Relaxed structures from a DFT study of Na on Hf's site in HfZrO4 (P-1)

They can include metastable forms and reference structures, such as a clean host or a free molecule. Learned potentials proposed many of the starting structures, and made any amorphous part.

A periodic cell (Hf23NaO96Zr24, charge -2, atomic moments summing to 0.8 μB), relaxed in r2SCAN:
144
Lattice="4.2063 -10.4216 -5.2528 -4.2767 -10.3946 5.2606 -6.9153 -0.0147 -10.4522" pbc="T T T"
Zr -3.555 -10.594 -14.176
O -2.625 -9.165 -12.856
O -4.366 -11.348 -12.269
O -4.421 -6.175 -12.281
Zr -0.924 -10.176 -12.056
Hf -3.159 -12.804 -11.555
Hf -3.129 -7.614 -11.569
O -4.866 -13.904 -11.235
O -4.874 -8.701 -11.237
O -1.587 -11.704 -10.59
O -6.723 -6.502 -10.552
O -6.661 -1.346 -10.552
O -6.723 -11.679 -10.546
O -2.032 -9.131 -10.318
O -3.906 -12.14 -9.654
O -3.898 -6.939 -9.661
Hf -5.602 -8.035 -9.364
Hf -0.476 -8.033 -9.38
Hf -5.593 -2.844 -9.354
Na -5.68 -18.348 -9.324
Hf -5.623 -13.23 -9.344
Zr -2.751 -15.867 -8.956
Zr -2.693 -10.636 -8.952
Zr -7.844 -15.872 -8.908
Zr -7.822 -10.636 -8.89
Zr -2.68 -5.452 -8.938
Zr -7.841 -5.435 -8.92
O 0.688 -9.562 -8.687
O -4.464 -14.735 -8.638
O -4.413 -9.524 -8.643
O -4.413 -4.355 -8.65
O -1.116 -11.765 -7.973
O -1.09 -6.576 -7.952
O -6.251 -11.743 -7.945
O -6.232 -6.555 -7.947
O -6.234 -1.392 -7.947
O -6.376 -16.857 -7.798
O -6.77 -14.216 -7.704
O -1.613 -14.242 -7.717
O -6.706 -9.055 -7.716
O -1.6 -9.058 -7.715
O -6.726 -3.863 -7.709
O -3.45 -16.488 -7.018
O -8.589 -11.325 -6.996
O -3.421 -11.294 -7.024
O 1.71 -11.289 -7.042
O -8.552 -6.078 -7.029
O -3.389 -6.092 -7.018
Zr -5.211 -15.42 -6.737
Zr -5.15 -10.19 -6.728
Zr -0.022 -10.192 -6.747
Zr -5.12 -4.974 -6.736
Hf -2.297 -18.006 -6.327
Hf -7.408 -12.8 -6.281
Hf -2.272 -12.805 -6.309
O -9.059 -8.686 -6.272
Hf -2.231 -7.604 -6.305
Hf -7.314 -7.532 -6.294
O 1.14 -8.662 -6.058
O -4.003 -19.071 -6.031
O -9.11 -13.914 -5.986
O -3.979 -13.869 -6.015
O -3.935 -8.69 -6.014
O -3.935 -3.47 -6.021
O -5.675 -6.479 -5.358
O -5.825 -16.909 -5.276
O -0.712 -16.904 -5.35
O -5.828 -11.698 -5.335
O -0.693 -11.693 -5.343
O -0.674 -6.485 -5.34
O -6.3 -14.358 -5.09
O -1.167 -14.342 -5.101
O -6.264 -9.127 -5.111
O -1.157 -9.14 -5.101
O -6.268 -3.93 -5.098
O -1.125 -3.937 -5.108
O -7.99 -6.905 -4.501
O -3.024 -17.358 -4.417
O -8.127 -12.214 -4.373
O -3.017 -12.144 -4.408
O 2.115 -12.139 -4.441
O -2.979 -6.961 -4.4
O 2.109 -6.957 -4.438
O -2.97 -1.769 -4.399
Hf -4.743 -13.222 -4.131
Hf 0.409 -13.219 -4.138
Hf -4.718 -8.018 -4.129
Hf 0.417 -8.027 -4.141
Hf -4.709 -2.814 -4.127
Zr -1.841 -15.842 -3.695
Zr -6.997 -10.615 -3.675
Zr -1.819 -10.635 -3.696
Zr -1.807 -5.432 -3.701
O -3.562 -14.726 -3.409
O 1.562 -14.728 -3.442
O -8.688 -9.671 -3.412
O -3.538 -9.526 -3.406
O 1.572 -9.542 -3.44
O -3.54 -4.339 -3.424
O -0.257 -16.971 -2.745
O -5.345 -11.774 -2.698
O -0.245 -11.774 -2.723
O -5.352 -6.557 -2.71
O -0.246 -6.569 -2.729
O -0.775 -19.462 -2.554
O -5.869 -14.259 -2.469
O -0.743 -14.257 -2.473
O -0.726 -9.059 -2.48
O -5.85 -9.045 -2.484
O -0.718 -3.843 -2.495
O -2.573 -16.495 -1.795
O -2.548 -11.289 -1.786
O -2.539 -6.086 -1.778
O -7.644 -11.287 -1.723
Zr -4.276 -15.39 -1.494
Zr 0.832 -15.384 -1.492
Zr -4.285 -10.195 -1.51
Zr 0.875 -10.187 -1.517
Zr -4.267 -4.977 -1.502
Zr 0.872 -4.991 -1.522
Hf -1.361 -18.007 -1.051
Hf -6.492 -12.792 -1.058
Hf -1.363 -12.786 -1.061
Hf -1.36 -7.597 -1.069
Hf -1.351 -2.393 -1.06
O -3.08 -13.869 -0.769
O -3.062 -8.703 -0.752
O -3.064 -3.459 -0.795
O 0.058 -16.772 -0.159
O -4.934 -11.681 -0.08
O -0.399 -19.627 -0.004
O -5.406 -9.127 0.118
O -0.28 -9.12 0.14
O -0.259 -3.931 0.124
O -0.286 -14.265 0.154
O -2.156 -12.081 0.819
O -2.133 -6.922 0.811
Hf -3.839 -13.223 1.12
Hf -3.852 -7.997 1.108
Zr -6.078 -10.618 1.537
O -2.669 -14.706 1.835
O -2.609 -9.446 1.913
O -4.476 -11.746 2.533
Zr -3.472 -10.222 3.751

A periodic cell (Hf11NaO48Zr12, charge +1), relaxed in HSE06:
72
Lattice="-6.0065 5.1987 -5.2178 -6.0416 -5.2094 -5.2139 -3.3502 0.0228 10.493" pbc="T T T"
O -8.587 -0.813 -7.148
Zr -10.325 0.226 -6.678
Hf -7.415 -2.333 -6.313
Hf -7.331 2.807 -6.303
O -9.052 1.713 -6.026
O -6.438 -4.052 -5.28
O -10.954 -1.235 -5.318
O -6.235 1.335 -5.088
O -11.344 1.295 -5.022
O -8.153 -1.686 -4.456
O -8.095 3.556 -4.485
Hf -9.834 -2.801 -4.133
Hf -9.756 2.408 -4.138
Na -5.327 -2.704 -4.021
Zr -6.9 -0.193 -3.696
Zr -12.065 -0.186 -3.627
O -8.566 0.945 -3.364
O -10.511 -1.33 -2.717
O -5.301 3.908 -2.725
O -5.449 -1.191 -2.564
O -10.877 1.357 -2.48
O -5.77 1.414 -2.485
O -5.88 -3.955 -2.342
O -2.554 -0.97 -1.959
O -7.751 -0.98 -1.828
O -7.699 4.262 -1.834
O -12.779 -0.839 -1.718
Zr -9.307 0.211 -1.503
Zr -4.261 0.184 -1.531
Zr -14.567 0.183 -1.425
Hf -6.425 -2.36 -1.053
Hf -6.451 2.845 -1.081
O -3.096 1.77 -0.85
O -8.098 -3.546 -0.679
O -8.14 1.733 -0.732
O -9.979 -1.279 -0.092
O -4.856 -1.248 -0.052
O -10.409 1.252 0.131
O -5.382 1.287 0.153
O -7.191 -1.657 0.823
O -7.256 3.587 0.818
O -12.285 -1.738 0.862
Hf -8.866 -2.786 1.116
Hf -8.88 2.384 1.15
Zr -11.01 -0.271 1.518
Zr -0.864 -0.175 1.511
Zr -5.995 -0.18 1.569
O -12.716 1.014 1.592
O -7.699 0.902 1.873
O -2.58 0.961 1.87
O -7.666 -4.147 2.068
O -9.534 -1.341 2.533
O -4.399 -1.329 2.542
O -9.505 3.929 2.592
O -10.091 -3.823 2.704
O -10.015 1.379 2.762
O -4.898 1.355 2.762
O -6.723 -0.921 3.559
Zr -3.294 0.28 3.717
Zr -8.454 0.25 3.793
Hf -5.421 -2.399 4.046
Hf -5.557 2.841 4.164
O -7.263 1.762 4.462
O -7.109 -3.48 4.659
O -9.293 -1.115 5.088
O -9.066 3.923 5.19
O -4.242 -1.274 5.283
O -4.405 1.316 5.342
O -6.729 -3.078 5.982
Hf -8.009 2.435 6.368
Zr -5.048 -0.02 6.865
O -6.877 0.787 6.97

A periodic cell (Hf11NaO48Zr12, charge -1), relaxed in HSE06:
72
Lattice="-6.0065 5.1987 -5.2178 -6.0416 -5.2094 -5.2139 -3.3502 0.0228 10.493" pbc="T T T"
O -8.633 -0.718 -7.189
Zr -10.364 0.175 -6.576
Hf -7.394 -2.379 -6.317
Hf -7.374 2.813 -6.276
O -9.121 1.742 -6.041
O -10.971 -1.261 -5.264
O -6.442 -3.985 -5.214
O -6.268 1.299 -5.083
O -11.386 1.277 -4.977
O -8.199 -1.661 -4.471
O -8.088 3.503 -4.39
Hf -9.838 -2.821 -4.105
Na -4.736 -2.652 -4.075
Hf -9.793 2.411 -4.075
Zr -6.911 -0.252 -3.694
Zr -12.08 -0.21 -3.575
O -8.611 0.9 -3.379
O -10.504 -1.352 -2.686
O -5.266 3.89 -2.703
O -5.44 -1.208 -2.568
O -5.83 1.402 -2.476
O -5.766 -3.941 -2.367
O -10.902 1.369 -2.413
O -7.763 -0.988 -1.833
O -7.611 4.315 -1.81
O -12.82 -0.944 -1.738
O -2.507 -0.832 -1.745
Zr -9.344 0.223 -1.498
Zr -4.265 0.206 -1.502
Zr -14.532 0.205 -1.343
Hf -6.433 -2.368 -1.066
Hf -6.473 2.819 -1.06
O -3.134 1.828 -0.833
O -8.131 -3.524 -0.7
O -8.136 1.701 -0.735
O -10.047 -1.27 -0.092
O -4.89 -1.273 -0.033
O -10.423 1.28 0.17
O -5.378 1.262 0.166
O -13.067 0.627 0.531
O -7.243 -1.671 0.802
O -7.209 3.515 0.849
O -12.285 -1.839 0.897
Hf -8.924 -2.83 1.151
Hf -8.906 2.409 1.17
Zr -11.134 -0.242 1.45
Zr -0.818 -0.148 1.511
Zr -6.037 -0.229 1.583
O -2.564 0.942 1.842
O -7.726 0.907 1.889
O -7.706 -4.226 2.009
O -9.619 -1.316 2.487
O -4.436 -1.314 2.555
O -9.541 3.885 2.601
O -10.04 -3.809 2.773
O -4.907 1.334 2.775
O -10.095 1.364 2.767
O -6.816 -0.968 3.462
Zr -3.284 0.247 3.732
Zr -8.524 0.231 3.768
Hf -5.577 2.78 4.179
Hf -5.472 -2.3 4.25
O -7.283 1.685 4.497
O -7.087 -3.649 4.621
O -9.294 -1.157 5.082
O -3.857 -1.249 5.124
O -9.124 3.903 5.201
O -4.436 1.269 5.375
O -6.101 -1.706 6.088
Hf -8.036 2.391 6.394
Zr -5.131 -0.199 6.821
O -6.882 0.855 7.092

A periodic cell (Hf11NaO48Zr12, charge -3), relaxed in HSE06:
72
Lattice="-6.0065 5.1987 -5.2178 -6.0416 -5.2094 -5.2139 -3.3502 0.0228 10.493" pbc="T T T"
O -8.531 -0.909 -6.98
Zr -10.238 0.251 -6.773
Hf -7.326 -2.412 -6.271
Hf -7.328 2.842 -6.279
O -9.049 1.75 -5.989
O -10.939 -1.259 -5.316
O -6.413 -4.02 -5.201
O -6.254 1.312 -5.072
O -11.359 1.296 -5.039
O -8.122 -1.757 -4.367
O -8.066 3.495 -4.392
Hf -9.839 -2.824 -4.124
Hf -9.789 2.394 -4.086
Zr -6.893 -0.258 -3.673
Zr -12.048 -0.211 -3.671
O -8.607 0.884 -3.383
O -10.481 -1.352 -2.71
O -5.316 3.85 -2.717
O -5.423 -1.245 -2.578
O -10.914 1.333 -2.46
O -5.819 1.375 -2.476
O -5.94 -3.95 -2.355
O -12.788 -0.894 -1.781
O -7.727 -0.922 -1.779
O -2.509 -0.854 -1.782
O -7.65 4.307 -1.788
Zr -9.37 0.226 -1.487
Zr -4.257 0.203 -1.513
Zr -14.501 0.282 -1.451
Hf -6.451 -2.393 -1.08
Hf -6.449 2.838 -1.077
O -8.22 -3.458 -0.782
O -8.161 1.72 -0.768
O -3.089 1.766 -0.804
O -10.048 -1.273 -0.1
O -4.88 -1.268 -0.051
O -5.383 1.258 0.137
O -10.476 1.274 0.171
O -7.219 -1.725 0.83
O -7.178 3.459 0.837
O -12.331 -1.762 0.85
Hf -8.958 -2.805 1.115
Hf -8.928 2.404 1.125
Zr -0.832 -0.143 1.518
Zr -11.207 -0.203 1.605
Zr -6.033 -0.224 1.561
O -7.782 -4.356 1.773
O -7.745 0.888 1.832
O -2.632 0.866 1.808
O -12.859 0.775 1.905
O -9.564 -1.325 2.522
O -4.465 -1.343 2.539
O -9.563 3.864 2.55
O -10.046 -3.803 2.74
O -4.933 1.35 2.749
O -10.052 1.375 2.798
O -6.779 -0.85 3.447
Zr -3.334 0.221 3.723
Zr -8.51 0.233 3.758
Hf -5.631 -2.377 4.215
Hf -5.572 2.825 4.158
O -7.258 -3.504 4.299
O -7.292 1.734 4.466
O -3.885 -1.25 5.128
O -9.26 -1.137 5.114
O -9.074 3.947 5.168
O -4.485 1.275 5.353
O -6.175 -1.654 6.021
Na -8.057 -2.731 6.362
Hf -8.036 2.408 6.376
Zr -5.126 -0.219 6.773
O -6.865 0.886 7.083

A periodic cell (Hf11NaO48Zr12, charge -2, net moment 1 μB), relaxed in HSE06:
72
Lattice="-6.0065 5.1987 -5.2178 -6.0416 -5.2094 -5.2139 -3.3502 0.0228 10.493" pbc="T T T"
O -8.527 -0.899 -6.977
Zr -10.243 0.246 -6.78
Hf -7.326 -2.396 -6.25
Hf -7.322 2.844 -6.282
O -9.05 1.759 -6.013
O -10.959 -1.264 -5.319
O -6.417 -4.027 -5.206
O -11.357 1.289 -5.051
O -6.258 1.313 -5.079
O -8.123 -1.753 -4.368
O -8.063 3.5 -4.402
Hf -9.845 -2.812 -4.135
Hf -9.773 2.388 -4.114
Zr -6.882 -0.256 -3.673
Zr -12.063 -0.217 -3.687
O -8.603 0.881 -3.385
O -10.489 -1.351 -2.717
O -5.34 3.848 -2.712
O -5.404 -1.256 -2.587
O -10.921 1.319 -2.491
O -5.812 1.372 -2.477
O -5.943 -3.955 -2.363
O -12.768 -0.86 -1.756
O -7.709 -0.913 -1.772
O -2.505 -0.838 -1.784
O -7.691 4.303 -1.774
Zr -9.364 0.205 -1.493
Zr -4.271 0.196 -1.503
Zr -14.486 0.276 -1.431
Hf -6.437 -2.398 -1.088
Hf -6.469 2.834 -1.075
O -8.215 -3.452 -0.788
O -8.191 1.733 -0.767
O -3.094 1.769 -0.819
O -10.04 -1.284 -0.097
O -4.876 -1.262 -0.053
O -10.485 1.25 0.14
O -5.395 1.264 0.138
O -7.197 -1.733 0.842
O -7.22 3.467 0.839
O -12.319 -1.791 0.871
Hf -8.933 -2.779 1.109
Hf -8.946 2.376 1.139
Zr -0.838 -0.138 1.517
Zr -11.21 -0.21 1.599
Zr -6.029 -0.215 1.559
O -7.794 -4.357 1.783
O -7.753 0.872 1.829
O -2.644 0.873 1.818
O -12.87 0.76 1.884
O -4.456 -1.356 2.53
O -9.558 -1.328 2.533
O -9.547 3.884 2.566
O -10.055 -3.8 2.744
O -10.052 1.377 2.785
O -4.938 1.353 2.751
O -6.752 -0.841 3.477
Zr -3.338 0.25 3.707
Zr -8.505 0.231 3.763
Hf -5.62 -2.448 4.087
Hf -5.576 2.828 4.163
O -7.287 -3.448 4.297
O -7.301 1.752 4.451
O -9.239 -1.139 5.127
O -4.052 -1.274 5.176
O -9.063 3.946 5.178
O -4.467 1.282 5.36
O -5.965 -1.764 6.061
Na -8.061 -2.743 6.359
Hf -8.046 2.413 6.37
Zr -5.07 -0.083 6.869
O -6.88 0.831 7.042

A periodic cell (Hf11NaO48Zr12, charge -2, net moment 1 μB), relaxed in HSE06:
72
Lattice="-6.0065 5.1987 -5.2178 -6.0416 -5.2094 -5.2139 -3.3502 0.0228 10.493" pbc="T T T"
O -8.545 -0.902 -7.038
Zr -10.287 0.209 -6.679
Hf -7.356 -2.41 -6.27
Hf -7.338 2.842 -6.287
O -9.066 1.732 -6.048
O -10.942 -1.268 -5.304
O -6.428 -4.011 -5.194
O -6.247 1.329 -5.077
O -11.353 1.275 -5.031
O -8.142 -1.74 -4.383
O -8.078 3.49 -4.408
Hf -9.837 -2.84 -4.114
Hf -9.8 2.406 -4.091
Zr -6.904 -0.247 -3.687
Zr -12.055 -0.221 -3.644
O -8.615 0.893 -3.393
O -10.485 -1.361 -2.697
O -5.281 3.892 -2.718
O -5.433 -1.225 -2.589
O -10.918 1.335 -2.453
O -5.819 1.401 -2.484
O -5.89 -3.958 -2.351
O -12.798 -0.911 -1.783
O -7.738 -0.936 -1.797
O -2.511 -0.848 -1.782
O -7.646 4.291 -1.803
Zr -9.364 0.227 -1.5
Zr -4.258 0.203 -1.519
Zr -14.511 0.278 -1.44
Hf -6.448 -2.384 -1.09
Hf -6.466 2.827 -1.071
O -8.196 -3.488 -0.776
O -8.159 1.71 -0.767
O -3.1 1.768 -0.798
O -10.029 -1.288 -0.085
O -4.882 -1.279 -0.061
O -5.385 1.252 0.14
O -10.462 1.249 0.172
O -7.215 -1.729 0.821
O -12.363 -1.649 0.84
O -7.181 3.46 0.835
Hf -8.926 -2.843 1.107
Hf -8.925 2.409 1.123
Zr -0.845 -0.146 1.515
Zr -11.055 -0.269 1.58
Zr -6.042 -0.228 1.559
O -7.774 -4.361 1.797
O -7.751 0.892 1.848
O -2.624 0.873 1.82
O -12.824 0.874 1.861
O -9.538 -1.34 2.516
O -4.469 -1.346 2.53
O -9.569 3.852 2.555
O -10.044 -3.804 2.743
O -4.931 1.345 2.755
O -10.069 1.352 2.79
O -6.778 -0.86 3.457
Zr -3.336 0.21 3.727
Zr -8.487 0.247 3.777
Hf -5.639 -2.385 4.229
Hf -5.567 2.829 4.158
O -7.257 -3.528 4.334
O -7.272 1.739 4.489
O -3.895 -1.26 5.125
O -9.284 -1.124 5.099
O -9.087 3.954 5.176
O -4.481 1.28 5.357
O -6.175 -1.682 6.048
Na -8.112 -2.674 6.34
Hf -8.037 2.422 6.38
Zr -5.136 -0.222 6.777
O -6.854 0.917 7.085

A periodic cell (Hf11NaO48Zr12, net moment 1 μB), relaxed in HSE06:
72
Lattice="-6.0065 5.1987 -5.2178 -6.0416 -5.2094 -5.2139 -3.3502 0.0228 10.493" pbc="T T T"
O -8.61 -0.753 -7.182
Zr -10.352 0.16 -6.573
Hf -7.393 -2.382 -6.304
Hf -7.387 2.794 -6.273
O -9.106 1.722 -6.035
O -6.376 -3.983 -5.265
O -10.968 -1.275 -5.266
O -6.254 1.311 -5.08
O -11.374 1.27 -4.977
O -8.199 -1.652 -4.484
O -8.093 3.512 -4.414
Hf -9.837 -2.823 -4.108
Na -4.806 -2.591 -4.053
Hf -9.793 2.408 -4.079
Zr -6.915 -0.238 -3.691
Zr -12.078 -0.202 -3.576
O -8.607 0.913 -3.361
O -10.525 -1.337 -2.681
O -5.261 3.899 -2.711
O -5.45 -1.191 -2.558
O -5.821 1.414 -2.476
O -5.742 -3.942 -2.379
O -10.913 1.362 -2.393
O -7.779 -1.022 -1.853
O -12.863 -0.935 -1.752
O -2.517 -0.859 -1.792
O -7.618 4.293 -1.844
Zr -14.68 0.152 -1.485
Zr -9.33 0.208 -1.493
Zr -4.266 0.208 -1.501
Hf -6.429 -2.372 -1.067
Hf -6.468 2.825 -1.067
O -3.108 1.8 -0.818
O -8.096 -3.574 -0.673
O -8.123 1.685 -0.724
O -13.013 1.289 -0.411
O -10.009 -1.293 -0.083
O -4.883 -1.283 -0.041
O -10.409 1.258 0.188
O -5.374 1.258 0.162
O -7.244 -1.661 0.78
O -13.006 0.7 0.751
O -7.23 3.552 0.833
O -12.302 -1.743 0.857
Hf -8.915 -2.843 1.121
Hf -8.878 2.386 1.156
Zr -11.008 -0.277 1.521
Zr -0.815 -0.152 1.506
Zr -6.03 -0.235 1.569
O -2.533 0.964 1.845
O -7.708 0.908 1.902
O -7.677 -4.155 2.086
O -9.568 -1.355 2.518
O -4.426 -1.319 2.544
O -9.577 3.872 2.558
O -10.097 -3.834 2.711
O -10.059 1.341 2.782
O -4.89 1.342 2.759
O -6.801 -1.005 3.45
Zr -3.28 0.249 3.714
Zr -8.478 0.228 3.795
Hf -5.428 -2.304 4.223
Hf -5.574 2.806 4.172
O -7.252 1.685 4.51
O -3.879 -1.265 5.106
O -9.292 -1.149 5.095
O -9.122 3.916 5.183
O -4.439 1.264 5.345
O -6.177 -1.722 6.009
Hf -8.036 2.41 6.387
Zr -5.196 -0.215 6.762
O -6.884 0.881 7.084

A periodic cell (Hf11NaO48Zr12, charge +1), relaxed in DD-RSH-CAM:
72
Lattice="-6.0065 5.1987 -5.2178 -6.0416 -5.2094 -5.2139 -3.3502 0.0228 10.493" pbc="T T T"
O -8.595 -0.817 -7.16
Zr -10.326 0.222 -6.675
Hf -7.421 -2.334 -6.307
Hf -7.34 2.808 -6.303
O -9.048 1.703 -6.013
O -6.415 -4.049 -5.276
O -10.965 -1.235 -5.328
O -6.229 1.334 -5.083
O -11.334 1.291 -5.019
O -8.164 -1.67 -4.469
O -8.103 3.568 -4.495
Hf -9.832 -2.801 -4.13
Hf -9.756 2.411 -4.139
Na -5.31 -2.694 -4.013
Zr -6.911 -0.19 -3.698
Zr -12.072 -0.188 -3.628
O -8.558 0.959 -3.348
O -10.526 -1.33 -2.724
O -5.317 3.917 -2.733
O -5.463 -1.172 -2.565
O -10.867 1.355 -2.474
O -5.757 1.418 -2.479
O -5.865 -3.95 -2.34
O -2.559 -0.973 -1.971
O -7.764 -0.988 -1.844
O -7.706 4.259 -1.847
O -12.798 -0.863 -1.744
Zr -9.306 0.212 -1.501
Zr -4.257 0.188 -1.533
Zr -14.571 0.171 -1.43
Hf -6.429 -2.357 -1.055
Hf -6.459 2.845 -1.085
O -3.085 1.758 -0.826
O -8.092 -3.549 -0.671
O -8.129 1.717 -0.719
O -9.993 -1.276 -0.097
O -4.865 -1.251 -0.057
O -10.393 1.253 0.137
O -5.37 1.287 0.162
O -12.298 -1.721 0.839
O -7.199 -1.642 0.808
O -7.264 3.596 0.802
Hf -8.86 -2.784 1.118
Hf -8.874 2.381 1.152
Zr -11.016 -0.273 1.512
Zr -0.868 -0.17 1.51
Zr -5.997 -0.179 1.567
O -12.702 1.017 1.595
O -7.686 0.912 1.891
O -2.568 0.975 1.887
O -7.662 -4.146 2.071
O -9.551 -1.343 2.527
O -4.414 -1.327 2.539
O -9.514 3.935 2.59
O -10.082 -3.829 2.708
O -4.886 1.348 2.768
O -9.999 1.382 2.768
O -6.74 -0.94 3.543
Zr -3.285 0.286 3.718
Zr -8.457 0.25 3.793
Hf -5.423 -2.398 4.044
Hf -5.562 2.839 4.162
O -7.254 1.738 4.482
O -7.073 -3.534 4.665
O -9.305 -1.11 5.086
O -9.08 3.92 5.186
O -4.258 -1.271 5.285
O -4.391 1.32 5.348
O -6.732 -3.107 5.958
Hf -8.012 2.438 6.369
Zr -5.042 -0.01 6.871
O -6.857 0.82 7.006

A periodic cell (Hf11NaO48Zr12, charge -1), relaxed in DD-RSH-CAM:
72
Lattice="-6.0065 5.1987 -5.2178 -6.0416 -5.2094 -5.2139 -3.3502 0.0228 10.493" pbc="T T T"
O -8.641 -0.727 -7.203
Zr -10.358 0.171 -6.571
Hf -7.396 -2.382 -6.315
Hf -7.374 2.814 -6.274
O -9.106 1.723 -6.02
O -10.981 -1.266 -5.274
O -6.431 -3.99 -5.214
O -6.254 1.303 -5.074
O -11.372 1.272 -4.968
O -8.21 -1.645 -4.488
O -8.097 3.519 -4.409
Hf -9.832 -2.822 -4.102
Na -4.737 -2.647 -4.082
Hf -9.79 2.41 -4.076
Zr -6.919 -0.25 -3.696
Zr -12.086 -0.212 -3.575
O -8.595 0.92 -3.355
O -10.521 -1.35 -2.693
O -5.283 3.891 -2.707
O -5.458 -1.199 -2.57
O -5.812 1.403 -2.466
O -5.757 -3.947 -2.352
O -10.887 1.365 -2.407
O -7.779 -1.005 -1.853
O -2.523 -0.857 -1.769
O -7.625 4.295 -1.828
O -12.831 -0.955 -1.747
Zr -9.341 0.225 -1.496
Zr -4.263 0.204 -1.503
Zr -14.531 0.207 -1.345
Hf -6.44 -2.367 -1.068
Hf -6.479 2.817 -1.06
O -3.118 1.804 -0.808
O -8.119 -3.544 -0.679
O -8.125 1.682 -0.715
O -10.058 -1.27 -0.1
O -4.902 -1.279 -0.041
O -10.416 1.282 0.178
O -5.365 1.263 0.176
O -13.052 0.646 0.552
O -7.253 -1.655 0.782
O -7.22 3.532 0.832
O -12.291 -1.833 0.877
Hf -8.917 -2.831 1.153
Hf -8.904 2.41 1.168
Zr -11.137 -0.248 1.446
Zr -0.822 -0.149 1.512
Zr -6.042 -0.228 1.58
O -7.713 0.925 1.906
O -2.549 0.96 1.866
O -7.694 -4.213 2.027
O -9.629 -1.32 2.479
O -4.453 -1.314 2.546
O -9.557 3.89 2.592
O -10.026 -3.812 2.778
O -4.89 1.331 2.784
O -10.077 1.366 2.775
O -6.826 -0.976 3.437
Zr -3.279 0.243 3.736
Zr -8.518 0.234 3.768
Hf -5.483 -2.3 4.245
Hf -5.582 2.777 4.178
O -7.273 1.668 4.515
O -7.076 -3.669 4.629
O -3.869 -1.258 5.112
O -9.313 -1.148 5.071
O -9.129 3.906 5.194
O -4.422 1.272 5.383
O -6.124 -1.668 6.052
Hf -8.032 2.392 6.395
Zr -5.138 -0.196 6.819
O -6.866 0.881 7.119

A periodic cell (Hf11NaO48Zr12, charge -2, net moment 1 μB), relaxed in DD-RSH-CAM:
72
Lattice="-6.0065 5.1987 -5.2178 -6.0416 -5.2094 -5.2139 -3.3502 0.0228 10.493" pbc="T T T"
O -8.557 -0.918 -7.059
Zr -10.287 0.204 -6.668
Hf -7.358 -2.416 -6.266
Hf -7.34 2.843 -6.284
O -9.057 1.713 -6.028
O -10.952 -1.271 -5.309
O -6.415 -4.011 -5.191
O -6.236 1.331 -5.069
O -11.343 1.273 -5.022
O -8.154 -1.724 -4.401
O -8.088 3.506 -4.426
Hf -9.832 -2.84 -4.111
Hf -9.796 2.405 -4.091
Zr -6.91 -0.248 -3.687
Zr -12.06 -0.223 -3.642
O -8.6 0.909 -3.372
O -10.498 -1.361 -2.702
O -5.293 3.894 -2.727
O -5.447 -1.218 -2.59
O -5.804 1.399 -2.477
O -10.901 1.331 -2.448
O -5.881 -3.97 -2.338
O -7.753 -0.951 -1.817
O -12.81 -0.93 -1.802
O -2.528 -0.869 -1.804
O -7.657 4.278 -1.823
Zr -9.36 0.226 -1.497
Zr -4.257 0.201 -1.519
Zr -14.501 0.278 -1.439
Hf -6.454 -2.385 -1.093
Hf -6.469 2.826 -1.074
O -8.187 -3.505 -0.758
O -3.089 1.747 -0.779
O -8.151 1.695 -0.75
O -10.04 -1.289 -0.091
O -4.894 -1.283 -0.066
O -5.375 1.255 0.147
O -10.454 1.251 0.184
O -7.225 -1.712 0.8
O -12.368 -1.64 0.824
O -7.192 3.478 0.815
Hf -8.922 -2.842 1.109
Hf -8.921 2.411 1.124
Zr -0.85 -0.142 1.513
Zr -11.058 -0.276 1.574
Zr -6.046 -0.226 1.557
O -7.76 -4.344 1.815
O -2.609 0.889 1.841
O -12.813 0.899 1.888
O -7.739 0.908 1.866
O -9.555 -1.335 2.505
O -4.483 -1.342 2.523
O -9.588 3.855 2.548
O -10.027 -3.806 2.751
O -10.059 1.347 2.798
O -4.918 1.34 2.763
O -6.797 -0.882 3.427
Zr -3.329 0.207 3.728
Zr -8.484 0.247 3.776
Hf -5.643 -2.384 4.224
Hf -5.572 2.825 4.157
O -7.239 -3.551 4.354
O -7.262 1.719 4.506
O -3.9 -1.266 5.118
O -9.301 -1.117 5.089
O -9.095 3.954 5.169
O -4.468 1.28 5.364
O -6.191 -1.636 6.01
Na -8.1 -2.66 6.335
Hf -8.033 2.422 6.378
Zr -5.141 -0.217 6.776
O -6.84 0.936 7.111
